Computed properties of AcLu3O4Se2 (Cm)

This crystal was modelled from Ac2O2Se (P-3m1; itself a constructed crystal) by replacing 75% of the Ac by Lu in an ordered pattern.

Structure relaxed by r2SCAN in a DFT program. Also run on that structure: the hybrid HSE06. Relaxed separately: PBEsol.

Computing times, on virtual CPUs of a shared Intel Xeon server
Method | k-points | One run
r2SCAN | 7×7×7 | 5.5 min on 8 CPUs
PBEsol | 7×7×7 | 4.3 min on 4 CPUs
r2SCAN+D3(BJ) | 7×7×7 | 4.8 min on 4 CPUs
HSE06 | 4×4×4 | 6 min on 4 CPUs
HSE12s | 4×4×4 | 4.8 min on 4 CPUs
One run is the wall time to compute the 10-atom cell from scratch, at fixed geometry with those k-points, plus any analysis of its bands, orbitals and charges, which differs between methods.

Spin-orbit coupling is left out of the properties listed below, though the crystal holds Ac.

data_AcLu3O4Se2
_symmetry_space_group_name_H-M 'Cm'
_symmetry_Int_Tables_number 8
_cell_length_a 15.312
_cell_length_b 3.866
_cell_length_c 6.734
_cell_angle_alpha 90
_cell_angle_beta 115.81
_cell_angle_gamma 90
loop_
_atom_site_label
_atom_site_fract_x
_atom_site_fract_y
_atom_site_fract_z
O1 0.309 0 0.9997
O2 0.8054 0 0.4474
O3 0.6838 0 0.0079
O4 0.1841 0 0.5252
Se1 0.0118 0 0.0279
Se2 0.5043 0 0.4881
Lu1 0.1464 0 0.8135
Lu2 0.6462 0 0.3137
Lu3 0.8461 0 0.1805
Ac1 0.363 0 0.6962

At 0 K, r2SCAN finds no imaginary vibration at the zone centre. Its r2SCAN energy of mixing from Ac2O2Se and Lu2O2Se in the P-3m1 structure is +70 meV/atom.

Property | Method and value
Band gap (eV) | r2SCAN gives 2.32, HSE06 gives 2.85, PBEsol gives 1.83
Formation energy (eV/atom) | r2SCAN gives −3.289, PBEsol gives −3.034
Volume per atom (Å³) | r2SCAN gives 17.95, PBEsol gives 17.51
Mean static permittivity | r2SCAN gives 15.0, PBEsol gives 15.4
Bulk modulus (GPa) | PBEsol gives 111
Harmonic-mean electron mass (m_e) | r2SCAN gives 0.486

In r2SCAN the gap is indirect; the valence edge is mainly Se p.